Relaxed structures: Pnma SrZrO3(001) on Fm-3m Mg2Sn(110)

2 cells of SrZrO3(001) on 3 of Mg2Sn(110), with [010] along [1-1-2]; the film is strained by +0.6% and +0.1% in the plane and −0.3% along its normal. The learned potential PET-MAD placed the film on the substrate, for up to three pairs of terminations. DFT then relaxed up to 6 Å on each side of the interface, with the rest of the substrate held and the rest of the film rigid, and the same atoms of each slab alone.

The interface (60 Mg, 84 O, 30 Sn, 28 Sr and 28 Zr atoms), relaxed in r2SCAN+rVV10:
230
Lattice="4.7641 6.7374 0 -9.5282 6.7374 0 0 0 56" pbc="T T F"
Sn -2.38 3.37 6.601
Sn -7.144 10.107 6.601
Sn -2.38 10.107 6.601
Mg 0.003 1.825 6.886
Mg -4.761 4.908 6.887
Mg 0.003 4.908 6.887
Mg -4.761 8.563 6.886
Mg 0.003 8.563 6.886
Mg -4.761 11.646 6.887
Sn -0.001 0 9.096
Mg -2.381 1.732 9.069
Mg -2.379 5.004 9.066
Mg 2.385 5.004 9.066
Sn -4.766 6.738 9.096
Sn -0.001 6.738 9.096
Mg -7.146 8.47 9.069
Mg -2.381 8.47 9.069
Mg -2.379 11.741 9.066
Mg 0 1.684 11.492
Sn -2.382 3.369 11.492
Sn 2.382 3.369 11.492
Mg -4.764 5.053 11.492
Mg 0 5.053 11.492
Mg -4.764 8.422 11.492
Mg 0 8.422 11.492
Sn -2.382 10.106 11.492
Mg -4.764 11.79 11.492
Sn 0 0 13.874
Mg -2.382 1.684 13.874
Mg -7.146 5.053 13.874
Mg -2.382 5.053 13.874
Mg 2.382 5.053 13.874
Sn -4.764 6.737 13.874
Sn 0 6.737 13.874
Mg -7.146 8.422 13.874
Mg -2.382 8.422 13.874
Mg 0 1.684 16.256
Sn -2.382 3.369 16.256
Sn 2.382 3.369 16.256
Mg -4.764 5.053 16.256
Mg 0 5.053 16.256
Mg -4.764 8.422 16.256
Mg 0 8.422 16.256
Sn -2.382 10.106 16.256
Mg -4.764 11.79 16.256
Sn 0 0 18.638
Mg -2.382 1.684 18.638
Mg -7.146 5.053 18.638
Mg -2.382 5.053 18.638
Mg 2.382 5.053 18.638
Sn -4.764 6.737 18.638
Sn 0 6.737 18.638
Mg -7.146 8.422 18.638
Mg -2.382 8.422 18.638
Mg 0 1.684 21.02
Sn -2.382 3.369 21.02
Sn 2.382 3.369 21.02
Mg -4.764 5.053 21.02
Mg 0 5.053 21.02
Mg -4.764 8.422 21.02
Mg 0 8.422 21.02
Sn -2.382 10.106 21.02
Mg -4.764 11.79 21.02
Sn 0 0 23.402
Mg -2.382 1.684 23.402
Mg -7.146 5.053 23.402
Mg -2.382 5.053 23.402
Mg 2.382 5.053 23.402
Sn -4.764 6.737 23.402
Sn 0 6.737 23.402
Mg -7.146 8.422 23.402
Mg -2.382 8.422 23.402
Mg -0.022 4.983 25.643
Sn 2.353 3.354 25.689
Mg 0.028 8.441 25.692
Mg -0.059 1.632 25.828
Mg -4.755 8.468 25.817
Mg -4.763 11.754 25.813
Sn -2.409 3.388 25.902
Mg -4.764 5.123 25.853
Sn -2.338 10.095 25.871
Sn 0.056 6.665 27.831
Mg -7.256 8.503 28.007
Mg -7.086 5.122 28.122
Mg -2.347 5.295 28.122
Mg 2.342 8.191 28.144
Mg 2.284 4.872 28.202
Sn -4.759 13.324 28.235
Sn -4.841 6.999 28.308
Mg -2.206 8.374 28.376
O -7.21 9.932 29.376
O -2.452 11.226 29.975
O -2.17 5.436 30.071
O 2.272 8.206 30.11
O -2.237 8.46 30.486
Sr -4.749 10.291 30.634
Zr -3.417 6.699 31.002
Sr 0.016 6.775 31.032
Zr 3.523 6.992 31.043
Zr 1.356 3.472 31.128
O 2.235 5.385 31.071
Sr -7.245 6.757 31.084
Zr -1.248 10.217 31.2
Sr -2.438 3.477 31.316
O 0.255 1.756 31.44
O -4.654 5.028 31.499
O 0.111 8.964 32.241
O -4.603 12.357 32.176
O -6.724 9.617 32.307
O 0.074 4.404 32.51
O -4.494 7.808 32.549
O -2.086 6.376 32.561
O -2.266 10.634 32.818
O 2.666 7.52 32.868
O -7.026 6.791 33.566
O -2.399 3.536 33.742
Sr 2.539 5.165 33.867
Zr -5.887 8.535 33.929
Zr -3.576 11.915 33.941
Sr -0.126 1.923 34.004
Zr -1.178 5.206 33.99
Sr -4.845 5.259 34.016
Sr -2.318 8.422 33.969
Zr 1.209 8.534 33.986
O 0.099 6.824 34.369
O -4.773 10.257 34.379
O -4.766 13.116 35.141
O -2.686 5.93 35.239
O -7.46 9.275 35.156
O -0.032 9.716 35.173
O -0.324 4.21 35.621
O -5.088 7.578 35.621
O 2.417 8.095 35.625
O -2.347 11.463 35.625
O 2.32 5.254 36.43
O -2.444 8.623 36.43
Zr 1.227 3.5 36.842
Sr -2.497 3.608 36.803
Zr -3.537 6.869 36.842
Zr 3.611 6.868 36.842
Sr -7.261 6.977 36.803
Zr -1.154 10.237 36.842
Sr 0.189 6.76 36.882
Sr -4.575 10.129 36.882
O 0.133 1.747 37.252
O -4.631 5.116 37.252
O -1.987 6.159 38.065
O 0.036 9.011 38.061
O -6.751 9.528 38.065
O -4.728 12.379 38.061
O 0.395 4.472 38.505
O 2.421 7.329 38.508
O -4.369 7.841 38.505
O -2.343 10.697 38.508
O -2.249 3.431 39.315
O -7.013 6.799 39.315
Sr 2.569 5.077 39.686
Zr -1.155 5.185 39.727
Sr -2.195 8.445 39.686
Zr -5.919 8.553 39.727
Zr 1.228 8.553 39.727
Zr -3.536 11.922 39.727
Sr -0.115 1.925 39.765
Sr -4.879 5.293 39.765
O -0.058 6.936 40.138
O -4.822 10.305 40.138
O -2.703 5.897 40.948
O -7.467 9.265 40.948
O 0.036 9.778 40.945
O -4.728 13.147 40.945
O -0.324 4.21 41.388
O -5.088 7.578 41.388
O 2.417 8.095 41.392
O -2.347 11.463 41.392
O 2.32 5.254 42.197
O -2.444 8.623 42.197
Zr 1.227 3.5 42.609
Sr -2.497 3.608 42.571
Sr 0.189 6.76 42.65
Zr -3.537 6.869 42.609
Zr 3.611 6.868 42.609
Sr -7.261 6.977 42.571
Sr -4.575 10.129 42.65
Zr -1.154 10.237 42.609
O 0.133 1.747 43.02
O -4.631 5.116 43.02
O -1.987 6.159 43.832
O 0.036 9.011 43.828
O -6.751 9.528 43.832
O -4.728 12.379 43.828
O 0.395 4.472 44.272
O 2.421 7.329 44.275
O -4.369 7.841 44.272
O -2.343 10.697 44.275
O -2.36 3.494 45.088
O -7.124 6.863 45.088
Sr -0.011 1.894 45.5
Sr 2.54 5.095 45.498
Zr -1.175 5.197 45.497
Sr -4.775 5.263 45.5
Sr -2.223 8.464 45.498
Zr 1.264 8.53 45.511
Zr -5.939 8.566 45.497
Zr -3.5 11.898 45.511
O -0.012 6.901 45.887
O -4.776 10.27 45.887
O -0.139 9.747 46.579
O -4.903 13.115 46.579
O -0.205 3.957 46.855
O -4.969 7.326 46.855
O -2.459 5.876 46.984
O -7.224 9.245 46.984
O 2.328 8.099 47.256
O -2.436 11.468 47.256
O 2.299 5.263 48.196
O -2.465 8.631 48.196
Zr 3.794 6.786 48.324
Zr -0.97 10.155 48.324
Zr 0.922 3.642 48.413
Sr 0.095 6.88 48.398
Zr -3.842 7.011 48.413
Sr -4.669 10.249 48.398
Sr -2.418 3.612 48.481
Sr -7.182 6.981 48.481
O 0.147 1.758 48.738
O -4.617 5.127 48.738
O 0.292 9.08 49.315
O -4.472 12.449 49.315
O -0.353 4.684 49.438
O -5.117 8.053 49.438

The strained slab of Pnma SrZrO3(001) alone (84 O, 28 Sr and 28 Zr atoms), relaxed in r2SCAN+rVV10:
140
Lattice="4.7641 6.7374 0 -9.5282 6.7374 0 0 0 33.6" pbc="T T F"
O -1.979 5.699 7.109
O -6.741 9.068 7.111
O 2.135 8.03 7.185
O -2.628 11.398 7.184
O 2.282 5.244 7.788
O -2.482 8.613 7.786
Sr 0.087 6.766 8.04
Sr -4.675 10.135 8.04
Zr 1.497 3.369 8.11
Sr -2.415 3.494 8.13
Zr -3.268 6.739 8.11
Sr -7.182 6.862 8.128
Zr 3.402 6.965 8.17
Zr -1.362 10.333 8.171
O 0.122 1.744 8.298
O -4.644 5.116 8.302
O 0.093 9.009 9.257
O -4.672 12.377 9.257
O 0.072 4.495 9.499
O -4.686 7.868 9.505
O -2.2 6.418 9.714
O -6.969 9.786 9.717
O 2.572 7.383 9.914
O -2.194 10.749 9.914
O -2.341 3.477 10.635
O -7.103 6.844 10.633
Sr -0.094 1.91 11.011
Zr -1.168 5.179 11.027
Sr 2.45 5.155 11.011
Sr -4.858 5.278 11.011
Zr -5.933 8.547 11.027
Sr -2.321 8.521 11.01
Zr 1.167 8.579 11
Zr -3.596 11.948 11
O 0.051 6.852 11.405
O -4.717 10.223 11.407
O -0.033 9.752 12.201
O -4.797 13.122 12.201
O -2.717 5.849 12.314
O -7.482 9.214 12.316
O -0.346 4.213 12.676
O -5.11 7.582 12.676
O 2.395 8.098 12.68
O -2.369 11.467 12.68
O 2.297 5.258 13.485
O -2.467 8.626 13.485
Zr 1.204 3.504 13.898
Sr -2.519 3.612 13.859
Sr 0.167 6.764 13.938
Zr -3.56 6.872 13.898
Zr 3.588 6.872 13.898
Sr -7.283 6.98 13.859
Sr -4.597 10.132 13.938
Zr -1.176 10.24 13.898
O 0.11 1.751 14.308
O -4.654 5.119 14.308
O -2.009 6.162 15.12
O 0.014 9.014 15.116
O -6.773 9.531 15.12
O -4.75 12.383 15.116
O 0.373 4.475 15.56
O 2.398 7.332 15.563
O -4.391 7.844 15.56
O -2.366 10.701 15.563
O -2.271 3.434 16.37
O -7.035 6.803 16.37
Sr 2.546 5.08 16.741
Sr -2.218 8.449 16.741
Sr -0.137 1.928 16.82
Zr -1.177 5.188 16.782
Sr -4.901 5.297 16.82
Zr -5.941 8.557 16.782
Zr 1.206 8.556 16.782
Zr -3.558 11.925 16.782
O -0.081 6.939 17.193
O -4.845 10.308 17.193
O -2.726 5.9 18.003
O -7.49 9.269 18.003
O 0.013 9.781 18
O -4.751 13.15 18
O -0.346 4.213 18.444
O -5.11 7.582 18.444
O 2.395 8.098 18.447
O -2.369 11.467 18.447
O 2.297 5.258 19.252
O -2.467 8.626 19.252
Sr -2.519 3.612 19.626
Sr -7.283 6.98 19.626
Zr 1.204 3.504 19.665
Sr 0.167 6.764 19.705
Zr -3.56 6.872 19.665
Zr 3.588 6.872 19.665
Sr -4.597 10.132 19.705
Zr -1.176 10.24 19.665
O 0.11 1.751 20.075
O -4.654 5.119 20.075
O -2.009 6.162 20.887
O 0.014 9.014 20.884
O -6.773 9.531 20.887
O -4.75 12.383 20.884
O 0.373 4.475 21.327
O 2.398 7.332 21.33
O -4.391 7.844 21.327
O -2.366 10.701 21.33
O -2.383 3.498 22.143
O -7.147 6.867 22.143
Sr -0.033 1.898 22.555
Sr 2.518 5.099 22.554
Zr -1.197 5.201 22.552
Sr -4.797 5.266 22.555
Sr -2.246 8.467 22.554
Zr 1.241 8.533 22.566
Zr -5.962 8.57 22.552
Zr -3.523 11.902 22.566
O -0.034 6.904 22.942
O -4.799 10.273 22.942
O -0.162 9.75 23.634
O -4.926 13.119 23.634
O -0.227 3.961 23.91
O -4.991 7.329 23.91
O -2.482 5.879 24.04
O -7.246 9.248 24.04
O 2.306 8.103 24.312
O -2.458 11.471 24.312
O 2.276 5.266 25.252
O -2.487 8.635 25.252
Zr 3.772 6.79 25.38
Zr -0.992 10.158 25.38
Sr -2.44 3.616 25.536
Zr 0.899 3.646 25.469
Sr 0.073 6.883 25.453
Sr -7.204 6.985 25.536
Zr -3.865 7.014 25.469
Sr -4.691 10.252 25.453
O 0.125 1.761 25.793
O -4.639 5.13 25.793
O 0.27 9.084 26.371
O -4.494 12.452 26.371
O -0.375 4.687 26.494
O -5.139 8.056 26.494

The interface (60 Mg, 84 O, 30 Sn, 28 Sr and 28 Zr atoms), relaxed in r2SCAN+rVV10:
230
Lattice="4.7641 6.7374 0 -9.5282 6.7374 0 0 0 56" pbc="T T F"
Sn -2.38 3.37 6.705
Sn -7.144 10.107 6.705
Sn -2.38 10.107 6.705
Mg 0.003 1.825 6.99
Mg -4.761 4.908 6.991
Mg 0.003 4.908 6.991
Mg -4.761 8.563 6.99
Mg 0.003 8.563 6.99
Mg -4.761 11.646 6.991
Sn -0.001 0 9.2
Mg -2.381 1.732 9.173
Mg -2.379 5.004 9.171
Mg 2.385 5.004 9.171
Sn -4.766 6.738 9.2
Sn -0.001 6.738 9.2
Mg -7.146 8.47 9.173
Mg -2.381 8.47 9.173
Mg -2.379 11.741 9.171
Mg 0 1.684 11.596
Sn -2.382 3.369 11.596
Sn 2.382 3.369 11.596
Mg -4.764 5.053 11.596
Mg 0 5.053 11.596
Mg -4.764 8.422 11.596
Mg 0 8.422 11.596
Sn -2.382 10.106 11.596
Mg -4.764 11.79 11.596
Sn 0 0 13.978
Mg -2.382 1.684 13.978
Mg -7.146 5.053 13.978
Mg -2.382 5.053 13.978
Mg 2.382 5.053 13.978
Sn -4.764 6.737 13.978
Sn 0 6.737 13.978
Mg -7.146 8.422 13.978
Mg -2.382 8.422 13.978
Mg 0 1.684 16.36
Sn -2.382 3.369 16.36
Sn 2.382 3.369 16.36
Mg -4.764 5.053 16.36
Mg 0 5.053 16.36
Mg -4.764 8.422 16.36
Mg 0 8.422 16.36
Sn -2.382 10.106 16.36
Mg -4.764 11.79 16.36
Sn 0 0 18.742
Mg -2.382 1.684 18.742
Mg -7.146 5.053 18.742
Mg -2.382 5.053 18.742
Mg 2.382 5.053 18.742
Sn -4.764 6.737 18.742
Sn 0 6.737 18.742
Mg -7.146 8.422 18.742
Mg -2.382 8.422 18.742
Mg 0 1.684 21.124
Sn -2.382 3.369 21.124
Sn 2.382 3.369 21.124
Mg -4.764 5.053 21.124
Mg 0 5.053 21.124
Mg -4.764 8.422 21.124
Mg 0 8.422 21.124
Sn -2.382 10.106 21.124
Mg -4.764 11.79 21.124
Sn 0 0 23.507
Mg -2.382 1.684 23.507
Mg -7.146 5.053 23.507
Mg -2.382 5.053 23.507
Mg 2.382 5.053 23.507
Sn -4.764 6.737 23.507
Sn 0 6.737 23.507
Mg -7.146 8.422 23.507
Mg -2.382 8.422 23.507
Mg -4.74 11.61 25.66
Mg -0.014 1.661 25.803
Sn 2.327 3.352 25.842
Mg -4.789 8.528 25.794
Mg 0.012 5.02 25.918
Mg -4.828 5.2 25.942
Mg 0.083 8.33 25.966
Sn -2.271 10.093 25.957
Sn -2.42 3.397 26.172
Sn -4.601 13.18 27.83
Mg 2.606 4.983 28.198
Mg -2.175 8.315 28.21
Sn -4.977 7.324 28.26
Mg -7.681 8.514 28.275
Mg -6.924 5.147 28.447
Mg -2.885 5.279 28.407
Sn 0.104 6.494 28.369
Mg 2.728 8.078 28.431
O -1.648 8.775 30.037
O 1.115 2.276 30.07
O 2.988 4.957 30.153
O -3.551 5.112 30.287
O -1.849 1.446 30.511
O -6.681 4.842 30.556
Sr 0.675 9.539 30.858
Zr -5.115 6.191 31.068
Zr 1.844 6.212 31.119
Sr -8.942 6.416 31.08
Zr -0.406 2.931 31.17
Sr -1.633 6.412 31.223
Sr -6.263 9.514 31.166
Zr -2.824 9.701 31.282
O 0.427 4.78 31.631
O -4.063 8.041 31.586
O -4.251 10.93 32.25
O -6.765 7.141 32.303
O 0.572 7.554 32.331
O -2.066 3.632 32.391
O 0.243 1.946 32.762
O 2.988 5.973 32.81
O -4.504 5.437 32.879
O -1.736 9.365 32.873
O -6.646 9.819 33.613
O -1.83 6.431 33.671
Sr -1.899 1.423 33.986
Zr -2.916 4.627 33.978
Sr -6.609 4.837 34.043
Zr -7.656 8.019 33.983
Zr -0.505 8.034 34.036
Zr -5.317 11.416 33.994
Sr 0.777 4.573 34.102
Sr -3.959 7.867 34.098
O -8.772 6.276 34.386
O -4.018 2.909 34.471
O -1.375 3.955 35.249
O 0.658 6.82 35.236
O -6.154 7.307 35.226
O -4.123 10.194 35.212
O 1.011 2.264 35.677
O 3.026 5.122 35.673
O -3.753 5.632 35.677
O -1.738 8.49 35.673
O -1.634 1.225 36.482
O -6.399 4.593 36.482
Zr -0.543 2.98 36.894
Sr -4.268 3.087 36.935
Sr -1.581 6.241 36.856
Zr -5.307 6.348 36.894
Zr 1.84 6.347 36.894
Sr -9.033 6.455 36.935
Sr -6.345 9.61 36.856
Zr -2.924 9.716 36.894
O 0.552 4.731 37.305
O -4.212 8.1 37.305
O -2.096 3.693 38.113
O -6.86 7.061 38.113
O 0.654 7.572 38.117
O -4.11 10.941 38.117
O 0.288 2.012 38.56
O -4.476 5.38 38.56
O 3.034 5.887 38.557
O -1.731 9.256 38.557
O -1.831 6.416 39.367
O -6.595 9.785 39.367
Sr -1.885 1.401 39.738
Sr -6.649 4.769 39.738
Sr 0.802 4.557 39.817
Zr -2.925 4.664 39.779
Sr -3.962 7.926 39.817
Zr -7.689 8.033 39.779
Zr -0.542 8.032 39.779
Zr -5.306 11.401 39.779
O -4.02 2.912 40.19
O -8.784 6.28 40.19
O -1.372 3.948 40.997
O 0.646 6.809 41
O -6.136 7.317 40.997
O -4.118 10.178 41
O 1.011 2.264 41.444
O 3.026 5.122 41.441
O -3.753 5.632 41.444
O -1.738 8.49 41.441
O -1.634 1.225 42.249
O -6.399 4.593 42.249
Sr -1.581 6.241 42.623
Sr -6.345 9.61 42.623
Zr -0.543 2.98 42.661
Sr -4.268 3.087 42.702
Zr -5.307 6.348 42.661
Zr 1.84 6.347 42.661
Sr -9.033 6.455 42.702
Zr -2.924 9.716 42.661
O 0.552 4.731 43.072
O -4.212 8.1 43.072
O -2.096 3.693 43.88
O -6.86 7.061 43.88
O 0.654 7.572 43.884
O -4.11 10.941 43.884
O 0.288 2.012 44.327
O -4.476 5.38 44.327
O 3.034 5.887 44.324
O -1.731 9.256 44.324
O -1.831 6.417 45.176
O -6.595 9.786 45.176
Sr -1.891 1.405 45.498
Sr 0.808 4.552 45.538
Sr -6.655 4.774 45.498
Sr -3.956 7.921 45.538
Zr -2.96 4.678 45.572
Zr -7.724 8.047 45.572
Zr -0.567 8.06 45.573
Zr -5.331 11.429 45.573
O -3.978 2.882 45.957
O -8.742 6.251 45.957
O -1.31 3.818 46.622
O 0.792 6.793 46.623
O -6.075 7.187 46.622
O -3.972 10.161 46.623
O 0.972 2.135 47.256
O 3.136 5.201 47.254
O -3.792 5.504 47.256
O -1.628 8.57 47.254
O -1.588 1.192 48.354
Zr -0.708 3.151 48.375
O -6.352 4.561 48.354
Zr -5.472 6.52 48.375
Zr 1.624 6.451 48.376
Zr -3.14 9.819 48.376
Sr -4.245 3.075 48.456
Sr -9.009 6.444 48.456
Sr -1.84 6.426 48.625
Sr -6.604 9.795 48.625
O 0.817 4.545 48.781
O -3.947 7.914 48.781
O -2.13 4.038 49.325
O -6.894 7.407 49.325
O 0.313 7.495 49.326
O -4.452 10.864 49.326

The strained slab of Pnma SrZrO3(001) alone (84 O, 28 Sr and 28 Zr atoms), relaxed in r2SCAN+rVV10:
140
Lattice="4.7641 6.7374 0 -9.5282 6.7374 0 0 0 33.6" pbc="T T F"
O 1.045 1.903 7.253
O 3.37 5.191 7.253
O -3.72 5.271 7.253
O -1.394 8.56 7.253
O -1.906 1.403 7.779
O -6.671 4.772 7.782
Sr -3.995 2.88 7.936
Sr -8.76 6.249 7.94
Sr -1.597 6.237 8.122
Sr -6.361 9.605 8.122
Zr -0.374 2.791 8.203
O 0.512 4.746 8.223
Zr -5.139 6.16 8.204
Zr 2.06 6.233 8.203
O -4.252 8.114 8.221
Zr -2.704 9.602 8.203
O -2.048 3.802 9.326
O -6.811 7.173 9.326
O 0.547 7.473 9.326
O -4.218 10.84 9.326
O 0.221 2.119 9.955
O -4.542 5.49 9.956
O 2.892 5.896 9.955
O -1.874 9.264 9.955
O -1.873 6.432 10.612
O -6.639 9.802 10.612
Sr -1.9 1.399 11.039
Zr -2.892 4.635 11.008
Sr -6.662 4.767 11.04
Zr -7.656 8.004 11.009
Zr -0.519 7.992 11.008
Zr -5.283 11.361 11.008
Sr 0.799 4.543 11.074
Sr -3.963 7.911 11.076
O -4.019 2.896 11.402
O -8.782 6.264 11.401
O -1.377 3.94 12.254
O 0.639 6.796 12.257
O -6.14 7.309 12.254
O -4.125 10.165 12.257
O 1.019 2.244 12.698
O 3.034 5.102 12.695
O -3.745 5.612 12.698
O -1.731 8.47 12.695
O -1.627 1.205 13.503
O -6.391 4.573 13.503
Zr -0.535 2.96 13.916
Sr -1.573 6.221 13.877
Zr -5.299 6.328 13.916
Zr 1.848 6.327 13.916
Sr -6.337 9.59 13.877
Zr -2.916 9.696 13.916
Sr -4.261 3.067 13.956
Sr -9.025 6.435 13.956
O 0.56 4.711 14.326
O -4.204 8.08 14.326
O -2.088 3.673 15.134
O -6.852 7.041 15.134
O 0.661 7.552 15.138
O -4.103 10.921 15.138
O 0.295 1.992 15.581
O -4.469 5.36 15.581
O 3.041 5.867 15.578
O -1.723 9.236 15.578
O -1.823 6.396 16.389
O -6.587 9.764 16.389
Sr -1.877 1.381 16.759
Sr 0.81 4.537 16.839
Zr -2.917 4.644 16.8
Sr -6.642 4.749 16.759
Sr -3.954 7.906 16.839
Zr -7.681 8.013 16.8
Zr -0.534 8.012 16.8
Zr -5.298 11.381 16.8
O -4.013 2.892 17.211
O -8.777 6.26 17.211
O -1.365 3.928 18.018
O 0.653 6.789 18.021
O -6.129 7.297 18.018
O -4.111 10.158 18.021
O 1.019 2.244 18.465
O 3.034 5.102 18.462
O -3.745 5.612 18.465
O -1.731 8.47 18.462
O -1.627 1.205 19.27
O -6.391 4.573 19.27
Sr -1.573 6.221 19.644
Sr -6.337 9.59 19.644
Zr -0.535 2.96 19.683
Sr -4.261 3.067 19.723
Zr -5.299 6.328 19.683
Zr 1.848 6.327 19.683
Sr -9.025 6.435 19.723
Zr -2.916 9.696 19.683
O 0.56 4.711 20.093
O -4.204 8.08 20.093
O -2.088 3.673 20.902
O -6.852 7.041 20.902
O 0.661 7.552 20.905
O -4.103 10.921 20.905
O 0.295 1.992 21.348
O -4.469 5.36 21.348
O 3.041 5.867 21.346
O -1.723 9.236 21.346
O -1.823 6.397 22.197
O -6.587 9.765 22.197
Sr -1.883 1.385 22.519
Sr -6.647 4.754 22.519
Sr 0.816 4.532 22.56
Zr -2.953 4.658 22.593
Sr -3.948 7.901 22.56
Zr -7.717 8.027 22.593
Zr -0.56 8.04 22.594
Zr -5.324 11.409 22.594
O -3.971 2.862 22.979
O -8.735 6.231 22.979
O -1.303 3.798 23.643
O 0.799 6.772 23.644
O -6.067 7.167 23.643
O -3.965 10.141 23.644
O 0.979 2.115 24.278
O 3.144 5.181 24.275
O -3.785 5.484 24.278
O -1.62 8.55 24.275
O -1.58 1.172 25.375
Zr -0.7 3.131 25.396
O -6.344 4.541 25.375
Zr 1.632 6.431 25.398
Zr -5.464 6.5 25.396
Zr -3.132 9.799 25.398
Sr -4.237 3.055 25.477
Sr -9.001 6.423 25.477
Sr -1.832 6.406 25.646
Sr -6.596 9.775 25.646
O 0.824 4.525 25.802
O -3.94 7.893 25.802
O -2.123 4.018 26.346
O -6.887 7.387 26.346
O 0.32 7.475 26.347
O -4.444 10.844 26.347
